Relaxed surfaces of HfPd3Zr2 (P4mm)

Miller indices refer to the conventional cell with roughly a = 3.4 Å, c = 9.8 Å. A slab's termination, or an adsorbate's site, needn't be the most stable one. Unless it was free, the lattice is the bulk crystal's, which may come from another functional.

A (001) slab (1 Hf, 3 Pd and 2 Zr atoms), relaxed in r2SCAN with the first 3 atoms held:
6
Lattice="3.4049 0 0 0 3.4049 0 0 0 22.9676" pbc="T T F"
Pd 1.702 1.702 6.178
Hf 0 0 7.525
Pd 1.702 1.702 9.144
Zr 0 0 10.835
Zr 1.702 1.702 12.846
Pd 0 0 14.139

A (001) slab with H added as an adsorbate (1 H, 4 Hf, 12 Pd and 8 Zr atoms), relaxed in r2SCAN with the first 12 atoms held:
25
Lattice="6.8098 0 0 0 6.8098 0 0 0 22.9676" pbc="T T F"
Pd 0 0 6.327
Pd 3.405 0 6.327
Pd 0 3.405 6.327
Pd 3.405 3.405 6.327
Zr 1.702 1.702 7.623
Zr 5.107 1.702 7.623
Zr 1.702 5.107 7.623
Zr 5.107 5.107 7.623
Zr 0 0 9.636
Zr 3.405 0 9.636
Zr 0 3.405 9.636
Zr 3.405 3.405 9.636
Pd 1.532 1.628 11.342
Pd 5.278 1.628 11.342
Pd 1.515 5.184 11.35
Pd 5.294 5.184 11.35
Hf 3.405 3.422 12.753
Hf 3.405 6.805 12.844
Hf 0 3.403 13.026
Hf 0 0.005 13.118
Pd 1.914 1.763 14.272
Pd 4.896 1.763 14.272
Pd 1.865 5.058 14.277
Pd 4.944 5.058 14.277
H 0 1.734 14.522

A (001) slab with H added as an adsorbate (1 H, 4 Hf, 12 Pd and 8 Zr atoms), relaxed in r2SCAN with the first 12 atoms held:
25
Lattice="6.8098 0 0 0 6.8098 0 0 0 22.9676" pbc="T T F"
Pd 1.702 1.702 6.178
Pd 5.107 1.702 6.178
Pd 1.702 5.107 6.178
Pd 5.107 5.107 6.178
Hf 0 0 7.525
Hf 3.405 0 7.525
Hf 0 3.405 7.525
Hf 3.405 3.405 7.525
Pd 1.702 1.702 9.144
Pd 5.107 1.702 9.144
Pd 1.702 5.107 9.144
Pd 5.107 5.107 9.144
Zr 3.399 3.435 10.831
Zr 6.807 3.431 10.827
Zr 3.399 6.78 10.831
Zr 6.807 6.783 10.827
Zr 1.707 1.702 12.789
Zr 5.089 1.702 12.782
Zr 1.667 5.107 12.89
Zr 5.132 5.107 12.884
Pd 3.404 0.001 14.133
Pd 3.404 3.404 14.133
Pd 6.795 0.204 14.152
Pd 6.795 3.2 14.152
H 6.773 1.702 15.227

A (001) slab with H added as an adsorbate (1 H, 4 Hf, 12 Pd and 8 Zr atoms), relaxed in r2SCAN with the first 12 atoms held:
25
Lattice="6.8098 0 0 0 6.8098 0 0 0 22.9676" pbc="T T F"
Pd 0 0 6.327
Pd 3.405 0 6.327
Pd 0 3.405 6.327
Pd 3.405 3.405 6.327
Zr 1.702 1.702 7.623
Zr 5.107 1.702 7.623
Zr 1.702 5.107 7.623
Zr 5.107 5.107 7.623
Zr 0 0 9.636
Zr 3.405 0 9.636
Zr 0 3.405 9.636
Zr 3.405 3.405 9.636
Pd 4.987 4.987 11.328
Pd 1.84 1.84 11.377
Pd 4.996 1.839 11.354
Pd 1.839 4.996 11.354
Hf 6.805 6.805 12.78
Hf 3.42 0.019 12.921
Hf 0.019 3.42 12.921
Hf 3.424 3.424 13.118
Pd 1.586 1.586 14.253
Pd 5.238 1.632 14.268
Pd 1.632 5.238 14.268
Pd 5.187 5.187 14.281
H 0.323 0.323 14.823

A (001) slab with H added as an adsorbate (1 H, 4 Hf, 12 Pd and 8 Zr atoms), relaxed in r2SCAN with the first 12 atoms held:
25
Lattice="6.8098 0 0 0 6.8098 0 0 0 22.9676" pbc="T T F"
Pd 1.702 1.702 6.178
Pd 5.107 1.702 6.178
Pd 1.702 5.107 6.178
Pd 5.107 5.107 6.178
Hf 0 0 7.525
Hf 3.405 0 7.525
Hf 0 3.405 7.525
Hf 3.405 3.405 7.525
Pd 1.702 1.702 9.144
Pd 5.107 1.702 9.144
Pd 1.702 5.107 9.144
Pd 5.107 5.107 9.144
Zr 3.44 3.44 10.832
Zr 6.775 3.44 10.832
Zr 3.44 6.775 10.832
Zr 6.775 6.775 10.832
Zr 1.702 1.702 12.713
Zr 5.107 1.702 12.841
Zr 1.702 5.107 12.841
Zr 5.107 5.107 12.99
Pd 0.097 0.097 14.148
Pd 3.308 0.097 14.148
Pd 0.097 3.308 14.148
Pd 3.308 3.308 14.148
H 1.702 1.702 14.841

A (001) slab (4 Hf, 12 Pd and 8 Zr atoms), relaxed in r2SCAN with the first 12 atoms held:
24
Lattice="6.8098 0 0 0 6.8098 0 0 0 22.9676" pbc="T T F"
Pd 0 0 6.327
Pd 3.405 0 6.327
Pd 0 3.405 6.327
Pd 3.405 3.405 6.327
Zr 1.702 1.702 7.623
Zr 5.107 1.702 7.623
Zr 1.702 5.107 7.623
Zr 5.107 5.107 7.623
Zr 0 0 9.636
Zr 3.405 0 9.636
Zr 0 3.405 9.636
Zr 3.405 3.405 9.636
Pd 1.583 1.575 11.34
Pd 5.227 1.575 11.34
Pd 1.585 5.235 11.34
Pd 5.225 5.235 11.34
Hf 3.405 3.404 12.795
Hf 3.405 0 12.94
Hf 0 3.404 12.929
Hf 0 6.809 13.08
Pd 1.792 1.799 14.277
Pd 5.018 1.799 14.277
Pd 1.792 5.009 14.277
Pd 5.018 5.009 14.277
